Relaxed structures: Pm-3m CoAl(110) on P63/mmc GaS(0001)

8 cells of CoAl(110) on 8 of GaS(0001), with [1-11] along [5-4-10]; the film is strained by +2.2% and −3.2% in the plane and +0.4% along its normal. The learned potential PET-MAD placed the film on the substrate, for up to three pairs of terminations. DFT then relaxed up to 6 Å on each side of the interface, with the rest of the substrate held and the rest of the film rigid, and the same atoms of each slab alone.

The interface (48 Al, 48 Co, 48 Ga and 48 S atoms), relaxed in r2SCAN+rVV10:
192
Lattice="-1.7892 9.2969 0 -8.946 -3.099 0 0 0 46.08" pbc="T T F"
S -8.946 -1.03 6.809
S -5.368 -1.03 6.809
S -7.157 2.069 6.809
S -3.578 2.069 6.809
S -8.946 5.168 6.809
S -5.368 5.168 6.809
S -1.789 5.168 6.809
S -3.578 8.267 6.809
Ga -7.157 -2.063 7.889
Ga -8.946 1.036 7.889
Ga -5.368 1.036 7.889
Ga -1.789 1.036 7.889
Ga -7.157 4.135 7.889
Ga -3.579 4.135 7.889
Ga -5.368 7.234 7.889
Ga -1.789 7.234 7.889
Ga -7.155 -2.067 10.335
Ga -8.944 1.032 10.335
Ga -5.366 1.032 10.335
Ga -1.787 1.032 10.335
Ga -7.155 4.131 10.335
Ga -3.577 4.131 10.335
Ga -5.366 7.23 10.335
Ga -1.787 7.23 10.335
S -8.946 -1.033 11.411
S -5.368 -1.033 11.411
S -7.157 2.066 11.411
S -3.578 2.066 11.411
S -8.946 5.165 11.411
S -5.368 5.165 11.411
S -1.789 5.165 11.411
S -3.578 8.264 11.411
S -7.157 -2.066 14.562
S -8.946 1.033 14.562
S -5.368 1.033 14.562
S -1.789 1.033 14.562
S -7.157 4.132 14.562
S -3.578 4.132 14.562
S -5.368 7.231 14.562
S -1.789 7.231 14.562
Ga -8.946 -1.033 15.636
Ga -5.368 -1.033 15.636
Ga -7.157 2.066 15.636
Ga -3.578 2.066 15.636
Ga -8.946 5.165 15.636
Ga -5.368 5.165 15.636
Ga -1.789 5.165 15.636
Ga -3.578 8.264 15.636
Ga -8.946 -1.033 18.073
Ga -5.368 -1.033 18.073
Ga -7.157 2.066 18.073
Ga -3.578 2.066 18.073
Ga -8.946 5.165 18.073
Ga -5.368 5.165 18.073
Ga -1.789 5.165 18.073
Ga -3.578 8.264 18.073
S -7.157 -2.066 19.146
S -8.946 1.033 19.146
S -5.368 1.033 19.146
S -1.789 1.033 19.146
S -7.157 4.132 19.146
S -3.578 4.132 19.146
S -5.368 7.231 19.146
S -1.789 7.231 19.146
S -8.946 -1.033 22.297
S -5.368 -1.033 22.297
S -7.157 2.066 22.297
S -3.578 2.066 22.297
S -8.946 5.165 22.297
S -5.368 5.165 22.297
S -1.789 5.165 22.297
S -3.578 8.264 22.297
Ga -8.934 1.027 23.327
Ga -1.788 1.029 23.332
Ga -5.361 7.276 23.324
Ga -1.765 7.251 23.342
Ga -7.156 -2.059 23.393
Ga -5.379 1.034 23.398
Ga -3.605 4.127 23.382
Ga -7.156 4.118 23.475
Ga -1.827 0.88 25.746
Ga -8.878 1.017 25.726
Ga -5.704 7.085 25.655
Ga -1.702 7.274 25.78
Ga -7.255 -1.94 25.896
Ga -5.496 1.08 25.883
Ga -3.65 3.927 25.883
Ga -6.868 4.885 25.852
S -1.766 5.141 26.68
S -3.71 8.018 26.687
S -9.189 -0.954 27
S -5.394 -0.967 26.994
S -3.508 1.763 27.043
S -7.311 2.034 27.047
S -8.973 5.346 27.105
S -5.137 4.587 27.599
Al -1.414 5.108 29.145
Co -5.043 -1.061 29.17
Co -3.013 0.922 29.24
Co -7.801 1.651 29.202
Co -0.904 2.759 29.217
Co -8.855 6.185 29.242
Al -4.317 7.862 29.176
Al -7.44 -0.718 29.308
Al -0.549 0.445 29.32
Al -3.379 3.215 29.328
Al -8.321 3.908 29.338
Co -3.962 5.494 29.333
Al -6.397 5.942 29.334
Al -5.429 1.281 29.359
Co -5.832 3.614 29.386
Co -1.844 7.437 29.385
Al -6.01 -2.044 31.242
Al -3.991 -0.089 31.227
Al -8.891 0.663 31.209
Al -1.966 1.841 31.244
Co -8.453 -1.673 31.285
Co -1.559 -0.486 31.284
Co -6.442 0.276 31.297
Co -4.419 2.241 31.319
Al -6.894 2.598 31.289
Co -9.348 2.966 31.288
Co -2.39 4.173 31.275
Al -4.879 4.566 31.319
Co -7.346 4.928 31.313
Al -9.802 5.303 31.29
Al -2.879 6.487 31.254
Co -5.345 6.9 31.276
Co -4.995 -1.064 33.261
Al -7.454 -0.685 33.277
Al -0.526 0.481 33.275
Co -2.979 0.873 33.264
Al -5.434 1.258 33.282
Co -7.899 1.634 33.269
Co -0.96 2.808 33.255
Al -3.413 3.199 33.281
Co -5.887 3.584 33.287
Al -8.351 3.962 33.284
Al -1.406 5.129 33.278
Co -3.866 5.526 33.276
Al -6.337 5.914 33.281
Co -8.797 6.29 33.27
Co -1.871 7.45 33.269
Al -4.332 7.848 33.276
Al -5.999 -2.036 35.28
Co -8.459 -1.648 35.269
Co -1.525 -0.486 35.269
Al -3.986 -0.099 35.28
Co -6.446 0.289 35.269
Al -8.906 0.676 35.28
Al -1.973 1.838 35.28
Co -4.433 2.226 35.269
Al -6.894 2.613 35.28
Co -9.353 3.001 35.269
Co -2.42 4.163 35.269
Al -4.881 4.55 35.28
Co -7.34 4.938 35.269
Al -9.801 5.324 35.28
Al -2.868 6.487 35.28
Co -5.327 6.874 35.269
Co -4.992 -1.067 37.233
Co -2.979 0.87 37.233
Co -7.899 1.645 37.233
Co -0.966 2.807 37.233
Co -5.886 3.582 37.233
Co -3.874 5.519 37.233
Co -8.794 6.293 37.233
Co -1.861 7.455 37.233
Al -7.452 -0.679 37.275
Al -0.519 0.483 37.275
Al -5.439 1.258 37.275
Al -3.426 3.195 37.275
Al -8.347 3.969 37.275
Al -1.413 5.131 37.275
Al -6.334 5.906 37.275
Al -4.321 7.843 37.275
Co -8.457 -1.647 39.171
Co -1.524 -0.485 39.171
Co -6.444 0.29 39.171
Co -4.431 2.227 39.171
Co -9.352 3.002 39.171
Co -2.419 4.164 39.171
Co -7.339 4.938 39.171
Co -5.326 6.875 39.171
Al -5.999 -2.032 39.341
Al -3.986 -0.095 39.341
Al -8.906 0.68 39.341
Al -1.973 1.842 39.341
Al -6.893 2.616 39.341
Al -4.88 4.553 39.341
Al -9.8 5.328 39.341
Al -2.867 6.49 39.341

The strained slab of Pm-3m CoAl(110) alone (48 Al and 48 Co atoms), relaxed in r2SCAN+rVV10:
96
Lattice="-1.7892 9.2969 0 -8.946 -3.099 0 0 0 24" pbc="T T F"
Al -7.466 -0.594 6.888
Al -0.532 0.568 6.888
Al -5.453 1.343 6.888
Al -3.44 3.279 6.888
Al -8.36 4.054 6.888
Al -1.427 5.216 6.888
Al -6.347 5.991 6.888
Al -4.335 7.928 6.888
Co -5.005 -0.982 7.085
Co -2.992 0.955 7.085
Co -7.913 1.73 7.085
Co -0.98 2.892 7.085
Co -5.9 3.667 7.085
Co -3.887 5.604 7.085
Co -8.807 6.378 7.085
Co -1.874 7.541 7.085
Al -6.012 -1.95 8.988
Co -8.472 -1.563 9.014
Co -1.539 -0.401 9.014
Al -3.999 -0.013 8.988
Co -6.459 0.374 9.014
Al -8.919 0.761 8.988
Al -1.986 1.923 8.988
Co -4.446 2.311 9.014
Al -6.906 2.698 8.988
Co -9.367 3.085 9.014
Co -2.433 4.248 9.014
Al -4.894 4.635 8.988
Co -7.354 5.022 9.014
Al -9.814 5.41 8.988
Al -2.881 6.572 8.988
Co -5.341 6.959 9.014
Co -5.006 -0.982 11.001
Al -7.466 -0.595 10.988
Al -0.533 0.567 10.988
Co -2.993 0.955 11.001
Al -5.453 1.342 10.988
Co -7.913 1.729 11.001
Co -0.98 2.892 11.001
Al -3.44 3.279 10.988
Co -5.9 3.666 11.001
Al -8.36 4.054 10.988
Al -1.427 5.216 10.988
Co -3.887 5.603 11.001
Al -6.347 5.991 10.988
Co -8.808 6.378 11.001
Co -1.875 7.54 11.001
Al -4.335 7.927 10.988
Al -6.012 -1.951 12.999
Co -8.472 -1.564 12.988
Co -1.539 -0.401 12.988
Al -4 -0.015 12.999
Co -6.459 0.373 12.988
Al -8.92 0.76 12.999
Al -1.987 1.922 12.999
Co -4.446 2.31 12.988
Al -6.907 2.697 12.999
Co -9.367 3.085 12.988
Co -2.433 4.247 12.988
Al -4.894 4.634 12.999
Co -7.354 5.022 12.988
Al -9.814 5.409 12.999
Al -2.881 6.571 12.999
Co -5.341 6.959 12.988
Co -5.005 -0.982 14.953
Al -7.465 -0.595 14.994
Al -0.532 0.567 14.994
Co -2.992 0.955 14.953
Al -5.452 1.342 14.994
Co -7.913 1.729 14.953
Co -0.98 2.891 14.953
Al -3.44 3.279 14.994
Co -5.9 3.666 14.953
Al -8.36 4.054 14.994
Al -1.427 5.216 14.994
Co -3.887 5.603 14.953
Al -6.347 5.991 14.994
Co -8.807 6.378 14.953
Co -1.874 7.54 14.953
Al -4.334 7.927 14.994
Co -8.471 -1.563 16.89
Co -1.537 -0.4 16.89
Co -6.458 0.374 16.89
Co -4.445 2.311 16.89
Co -9.365 3.086 16.89
Co -2.432 4.248 16.89
Co -7.352 5.023 16.89
Co -5.339 6.96 16.89
Al -6.012 -1.948 17.06
Al -3.999 -0.011 17.06
Al -8.919 0.764 17.06
Al -1.986 1.926 17.06
Al -6.907 2.701 17.06
Al -4.894 4.638 17.06
Al -9.814 5.412 17.06
Al -2.881 6.575 17.06
